Relaxed structures: amorphous Si60Al40 oxynitride with 40% N

A learned potential made each cell by melting and quenching, and set its density. DFT then relaxed only the atoms.

A cell of the glass (Al13N19O29Si19), relaxed in r2SCAN:
80
Lattice="9.8717 0 0 0 9.8717 0 0 0 9.8717" pbc="T T T"
O 4.601 2.555 0.244
Al 7.076 8.698 0.179
O 9.674 3.717 0.298
Si 0.834 4.994 0.269
O 5.28 7.954 0.318
Al 3.577 8.123 0.678
N 6.698 4.151 1.261
O 0.373 1.261 1.414
Si 5.153 3.43 1.477
Si 9.125 6.961 1.538
O 7.829 7.887 1.463
O 4.162 4.695 1.822
N 1.556 5.269 1.759
O 3.215 7.402 2.302
N 8.824 5.528 2.387
O 0.332 7.803 2.448
Si 3.022 5.67 2.477
Si 7.233 5.06 2.62
O 5.377 2.388 2.719
O 4.141 0.086 2.893
Si 0.577 1.463 3.01
Al 0.448 4.656 3.084
O 6.135 6.227 3.148
O 1.499 2.878 3.258
N 1.438 0.052 3.604
Al 3.031 8.82 3.586
N 8.909 1.852 3.75
Si 4.847 1.266 3.75
Si 0.363 8.646 3.859
N 7.252 4.392 4.242
N 2.873 5.303 4.169
O 5.992 0.414 4.648
Al 2.593 3.441 4.555
Si 8.539 3.281 4.654
O 9.856 4.268 4.728
Si 6.368 5.799 4.717
N 8.834 9.002 4.668
N 3.887 2.129 4.873
O 4.022 7.895 4.853
Al 7.893 0.766 5.037
O 1.274 7.741 4.973
Si 3.609 6.314 5.413
O 6.951 7.246 5.472
N 5.097 5.524 5.798
Al 5.667 8.768 5.844
N 7.961 2.47 6.047
Si 8.259 8.2 6.015
Si 3.998 2.262 6.546
O 2.529 3.215 6.589
Si 1.195 7.549 6.612
N 7.351 9.517 6.652
N 2.512 6.415 6.816
N 9.359 7.2 6.981
O 5.226 3.04 7.239
O 0.103 3.674 7.342
Al 5.74 4.674 7.315
O 4.895 8.247 7.291
Si 8.407 3.255 7.424
O 1.566 8.965 7.455
N 3.715 1.02 7.632
Si 1.514 3.248 7.908
N 7.646 4.802 8.02
Si 2.369 0.249 8.246
Al 7.495 0.597 8.203
Si 8.557 6.404 8.347
O 4.671 5.622 8.441
Si 2.985 5.859 8.388
O 1.266 1.606 8.535
Al 5.414 7.29 8.568
O 7.214 7.327 8.7
N 8.137 2.25 8.792
N 2.031 4.522 8.921
O 6.149 0.268 9.332
Al 4.585 1.045 9.296
O 8.618 9.675 9.382
O 2.797 7.016 9.47
N 9.596 6.337 9.745
O 3.101 9.718 9.727
Al 9.532 1.326 9.752
Al 7.918 3.809 9.849

A cell of the glass (Al13N19O29Si19), relaxed in r2SCAN:
80
Lattice="9.8717 0 0 0 9.8717 0 0 0 9.8717" pbc="T T T"
O 5.673 1.274 0.255
Al 2.303 0.909 0.512
Si 8.044 5.06 0.678
O 4.406 7.102 0.715
Al 0.37 8.806 0.756
N 7.412 3.466 0.933
N 2.316 4.943 0.939
O 0.67 0.683 1.148
Al 2.924 6.559 1.642
Si 5.254 0.732 1.701
N 9.45 5.142 1.761
N 3.534 0.69 1.887
N 7.126 6.119 1.853
Al 5.688 7.271 1.994
O 1.395 7.559 2.048
Si 1.13 4.483 2.102
N 6.157 9.155 2.166
Si 7.298 2.758 2.427
N 9.111 8.791 2.395
O 0.928 2.966 2.542
Al 0.262 1.394 2.646
O 8.291 1.393 2.748
N 5.793 2.066 2.801
Si 7.677 9.506 2.908
Si 8.299 5.547 2.959
O 4.172 6.317 2.994
Si 0.172 7.683 3.226
Si 3.057 0.352 3.474
O 1.9 5.22 3.451
O 7.717 3.979 3.588
O 3.271 8.662 3.818
O 1.406 0.645 3.853
O 4.162 3.886 4.14
Si 3.413 5.312 4.076
N 9.126 6.444 4.09
Si 4.924 2.449 4.197
O 7.501 9.364 4.497
N 3.876 1.261 4.659
O 0.68 8.158 4.773
O 6.095 5.521 5.185
Al 7.114 4.158 5.29
O 6.151 2.627 5.423
Al 3.548 8.176 5.436
Al 0.99 9.806 5.492
N 3.422 6.09 5.656
Si 9.606 6.929 5.703
O 9.345 0.509 6.017
Si 8.062 9.397 6.036
Si 5.155 6.266 6.238
N 5.206 7.958 6.164
O 8.419 4.392 6.32
Al 3.275 1.248 6.39
N 2.508 9.379 6.478
O 1.804 2.166 6.642
N 8.452 7.817 6.585
N 0.761 6.107 6.658
N 6.788 0.241 6.982
Si 6.187 1.855 7.023
Si 2.283 5.864 7.086
O 4.617 1.746 7.349
Si 5.803 8.834 7.506
O 5.182 5.712 7.738
Si 8.337 3.999 7.89
Si 1.447 2.945 7.995
N 6.976 2.938 8.012
O 2.436 4.415 7.993
O 9.772 3.251 8.23
O 2.937 6.925 8.196
Al 2.718 8.698 8.164
Al 8.287 7.212 8.385
O 4.465 8.923 8.478
O 6.535 7.783 8.578
N 8.16 5.388 8.902
Al 4.802 7.014 8.874
N 2.297 2.429 9.381
O 9.321 8.052 9.434
Al 6.071 2.913 9.637
O 1.979 9.193 9.611
Si 3.064 3.921 9.685
O 4.643 3.938 9.772

A cell of the glass (Al13N19O29Si19), relaxed in r2SCAN:
80
Lattice="9.8717 0 0 0 9.8717 0 0 0 9.8717" pbc="T T T"
O 9.127 4.232 0.447
O 6.095 7.874 0.361
Si 8.647 0.751 0.525
O 7.534 1.917 0.62
Al 4.776 6.657 0.59
O 2.069 3.753 0.677
Al 5.145 9.325 0.667
N 0.297 1.554 0.82
Si 7.803 7.776 0.814
O 3.74 8.142 0.962
Si 2.274 8.999 1.006
Al 5.908 1.994 1.109
O 1.028 8.102 1.412
N 7.99 9.368 1.479
O 5.651 5.884 1.808
Al 9.01 4.982 2.014
N 8.517 6.744 1.961
N 2.482 0.433 2.163
N 5.268 0.499 2.152
Si 2.031 4.462 2.174
Si 1.093 1.474 2.323
O 5.955 3.308 2.352
N 0.853 5.582 2.445
Si 0.24 7.175 2.536
N 3.554 4.622 2.831
Si 5.213 4.752 2.82
Al 6.921 9.789 3.003
N 1.495 3.077 3.137
Si 3.901 0.616 3.234
O 8.605 3.713 3.347
O 9.863 1.301 3.586
O 6.655 8.232 3.733
Al 6.879 3.081 4.031
O 0.415 7.881 3.975
O 3.854 1.975 4.079
Si 0.04 2.898 4.071
Al 3.092 3.487 4.245
N 6.84 1.266 4.251
N 5.868 4.798 4.429
O 3.869 9.319 4.362
Si 6.321 7.808 5.217
O 3.344 4.561 5.595
N 4.736 7.21 5.569
Al 0.838 7.592 5.624
N 0.231 3.238 5.737
Si 4.698 5.443 5.66
O 7.563 3.314 5.788
Si 6.87 0.786 5.853
O 0.838 5.91 5.929
O 7.458 6.827 5.91
Si 3.789 8.68 5.862
Al 7.208 5.025 6.111
O 6.388 9.131 6.173
N 8.503 0.892 6.362
N 2.261 8.3 6.48
Si 8.799 2.523 6.593
Si 0.435 4.669 6.831
O 9.471 8.283 6.902
O 6.023 1.65 6.978
N 5.637 5.099 7.034
N 3.856 0.156 7.196
O 1.006 0.621 7.432
N 8.655 5.161 7.385
Al 8.424 6.979 7.519
Si 9.385 9.854 7.451
Si 2.299 9.525 7.67
Si 4.746 1.434 7.939
O 8.862 2.732 8.225
N 1.256 4.125 8.183
N 4.176 3.003 8.416
Si 5.217 4.362 8.433
O 8.769 0.028 8.923
Al 8.117 4.23 8.907
Al 2.818 4.12 8.971
O 8.224 7.273 9.192
O 4.116 5.433 9.297
O 2.206 9.323 9.295
O 6.473 4.181 9.409
O 5.198 0.886 9.485
Al 0.482 3.116 9.598

A cell of the glass (Al13N19O29Si19), relaxed in r2SCAN:
80
Lattice="9.8717 0 0 0 9.8717 0 0 0 9.8717" pbc="T T T"
Al 5.291 6.931 0.217
Al 0.481 9.764 0.423
O 2.369 9.178 0.5
O 8.607 4.503 0.635
N 7.051 7.476 0.742
Al 6.388 1.439 0.792
Si 2.339 5.79 0.779
O 3.891 6.23 0.858
O 4.574 0.755 1.046
O 2.019 4.283 1.218
O 7.1 0.043 1.814
O 6.642 2.879 2.122
N 1.729 6.88 2.059
Al 8.227 3.909 2.164
Si 2.052 8.621 2.158
N 0.592 9.478 2.185
Si 7.065 8.349 2.325
O 2.68 1.891 2.523
Al 1.593 3.229 2.49
Si 3.891 0.874 2.716
O 9.642 2.965 2.871
N 3.396 9.16 3.042
O 7.829 5.314 3.11
O 5.767 7.854 3.168
N 8.409 7.993 3.402
Si 1.701 6.086 3.56
Si 9.6 9.248 3.613
Si 6.099 2.931 3.746
N 5.096 1.489 3.853
N 2.129 4.373 3.894
Si 8.47 6.387 4.122
Al 4.409 8.079 4.238
O 9.018 0.757 4.266
Si 9.106 2.361 4.428
O 2.883 6.877 4.45
O 7.549 2.845 4.467
N 0.25 5.915 4.492
N 5.272 4.236 4.553
O 0.864 8.757 4.643
Al 3.514 3.752 5.069
Si 0.94 4.472 5.236
Si 4.797 1.12 5.558
N 0.172 3.079 5.597
N 7.522 6.227 5.607
O 4.52 9.344 5.641
Si 5.922 5.419 5.732
N 3.452 2.102 5.941
N 4.769 6.695 6.039
Si 3.075 6.545 6.122
Al 1.076 8.857 6.328
N 2.335 4.959 6.381
O 6.021 1.302 6.608
O 9.638 7.706 6.868
O 1.157 0.645 7.023
Si 8.106 7.026 6.997
N 2.46 7.85 7.002
O 6.079 4.454 7.057
Si 2.559 1.618 7.33
Al 4.081 8.695 7.324
O 8.322 1.994 7.457
O 7.15 8.089 7.719
Si 6.861 1.667 7.977
Al 0.094 1.971 7.969
N 1.717 2.89 8.095
Si 2.317 4.461 8.134
N 3.579 0.502 8.168
O 8.644 6.104 8.316
Si 5.503 4.141 8.544
O 3.903 4.363 8.519
Al 0.411 7.008 8.476
N 1.665 5.815 9.045
O 6.961 0.428 9.149
N 6.099 2.68 9.13
O 4.636 8.375 9.169
Al 7.697 8.696 9.297
O 6.067 5.463 9.387
O 9.551 8.401 9.429
O 9.863 1.31 9.581
Si 3.786 9.746 9.682
Al 7.76 5.802 9.868

A cell of the glass (Al12N20O28Si20), relaxed in r2SCAN:
80
Lattice="9.8994 0 0 0 9.8994 0 0 0 9.8994" pbc="T T T"
O 2.481 9.108 0.216
O 6.883 8.292 0.282
O 3.188 1.663 0.753
N 7.419 3.236 0.771
Si 9.127 3.569 0.787
Si 2.888 5.868 0.819
Si 3.872 3.056 0.993
O 2.82 4.274 1.084
Si 7.85 1.566 1.177
N 4.391 6.555 1.16
O 9.456 2.007 1.269
Si 0.026 6.431 1.307
N 1.648 6.811 1.472
N 9.451 4.865 1.868
Al 7.43 8.433 2.037
Al 2.128 8.563 1.966
N 7.456 0.417 2.343
O 4.759 3.086 2.445
N 8.948 7.255 2.577
Si 4.614 7.129 2.776
O 6.101 7.737 2.794
N 0.844 9.445 3.019
N 3.51 8.37 3.147
O 7.06 4.976 3.236
Si 8.547 5.511 3.167
O 2.775 1.9 3.459
Al 5.451 4.494 3.564
Si 4.373 2.013 3.716
Si 9.579 8.441 3.83
N 4.44 5.896 3.93
Si 6.929 0.32 3.955
N 5.129 0.535 3.973
Si 1.563 0.828 3.974
O 0.377 1.751 4.478
N 8.025 8.889 4.471
Si 3.924 9.258 4.528
O 9.312 5.41 4.606
O 5.138 3.109 4.775
O 2.557 0.105 5.083
O 0.486 7.749 5.095
N 7.264 1.216 5.39
O 7.953 3.542 5.396
Al 9.038 1.962 5.622
Al 4.298 6.549 5.61
N 4.575 8.383 5.848
Al 6.455 2.729 5.983
Si 8.998 4.684 6.026
Al 7.771 9.503 6.179
O 2.569 6.365 6.322
Si 1.133 7.188 6.446
O 9.321 0.374 6.676
O 9.887 3.294 6.661
N 4.899 5.368 6.898
O 0.213 5.865 6.965
O 7.887 5.379 7.145
Si 4.945 9.003 7.402
Al 3.197 5.12 7.566
N 6.67 9.062 7.561
N 6.514 3.237 7.738
Si 6.29 4.948 7.717
N 1.304 8.377 7.66
O 2.349 3.656 7.801
O 4.076 0.354 7.997
Si 0.337 9.813 7.981
Si 0.909 2.993 8.109
N 1.21 1.314 8.411
Al 9.188 5.559 8.509
O 4.478 7.853 8.55
Al 2.642 7.89 8.854
O 2.692 6.077 9.043
Si 7.384 9.439 9.045
O 9.019 9.357 9.012
O 6.482 5.726 9.119
Al 2.829 0.778 9.216
N 9.814 3.94 9.165
Si 6.45 2.69 9.342
N 6.984 1.063 9.63
O 4.942 3.249 9.723
O 9.32 6.72 9.741
Al 5.582 7.053 9.773

A cell of the glass (Al13N19O29Si19), relaxed in r2SCAN:
80
Lattice="9.8717 0 0 0 9.8717 0 0 0 9.8717" pbc="T T T"
Si 6.619 7.815 0.064
Si 0.313 3.817 0.237
N 1.962 4.393 0.233
N 8.356 1.362 0.351
Si 0.139 1.06 0.669
O 3.466 1.955 0.672
O 9.055 4.769 0.956
O 2.713 7.306 0.996
Al 6.936 0.535 1.135
Si 2.436 3.025 1.22
O 5.493 4.546 1.247
N 0.772 2.521 1.352
O 0.368 9.545 1.43
N 7.002 8.546 1.54
O 6.342 1.646 2.339
Si 8.562 4.929 2.451
O 3.215 3.504 2.586
Al 2.927 6.627 2.597
Si 5.707 5.252 2.654
N 7.278 5.994 2.659
O 4.597 6.366 2.895
Si 7.394 7.705 2.977
Al 0.569 8.836 2.983
O 8.265 3.411 3.237
O 1.585 7.424 3.334
O 9.87 5.139 3.371
Si 6.778 2.586 3.531
N 8.914 8 3.689
N 5.837 4.016 3.852
O 1.044 0.109 4.126
Si 2.817 3.77 4.108
O 2.505 5.374 4.106
O 6.311 8.028 4.187
O 1.486 2.868 4.334
Al 9.705 3.632 4.472
Al 0.933 6.164 4.508
O 7.072 1.658 4.819
Al 1.093 1.308 5.253
Si 5.29 4.355 5.409
Si 8.944 8.109 5.374
N 3.819 3.432 5.46
O 0.284 4.849 5.741
Si 6.258 7.477 5.704
N 9.467 2.337 5.818
O 5.226 6.035 5.777
O 0.643 7.416 5.821
O 8.674 9.632 5.852
Si 8.135 1.312 6.022
N 7.859 7.077 6.212
O 6.302 3.778 6.526
N 2.207 1.167 6.695
Si 3.179 2.538 6.839
N 5.479 8.353 6.9
Al 0.306 3.634 7.049
O 2.11 3.747 7.422
N 7.442 1.333 7.545
Al 4.612 6.803 7.534
Si 1.141 7.317 7.475
O 0.868 8.864 7.724
N 4.449 2.159 7.882
Si 5.547 3.426 7.937
Al 6.448 9.667 7.905
N 2.717 6.805 8.044
Al 8.219 6.93 8.031
Si 1.841 0.22 8.102
O 0.01 6.461 8.216
N 4.667 4.906 8.269
N 9.369 3.4 8.636
Al 2.807 4.933 8.603
O 7.566 8.497 8.727
Si 8.03 2.32 8.856
N 3.173 9.442 8.952
O 0.927 1.073 9.096
O 6.688 3.347 9.09
Al 4.214 1.028 9.35
O 7.256 6.265 9.428
N 5.02 7.293 9.504
Si 3.363 7.87 9.531
O 5.808 0.307 9.575
Al 5.715 5.396 9.679
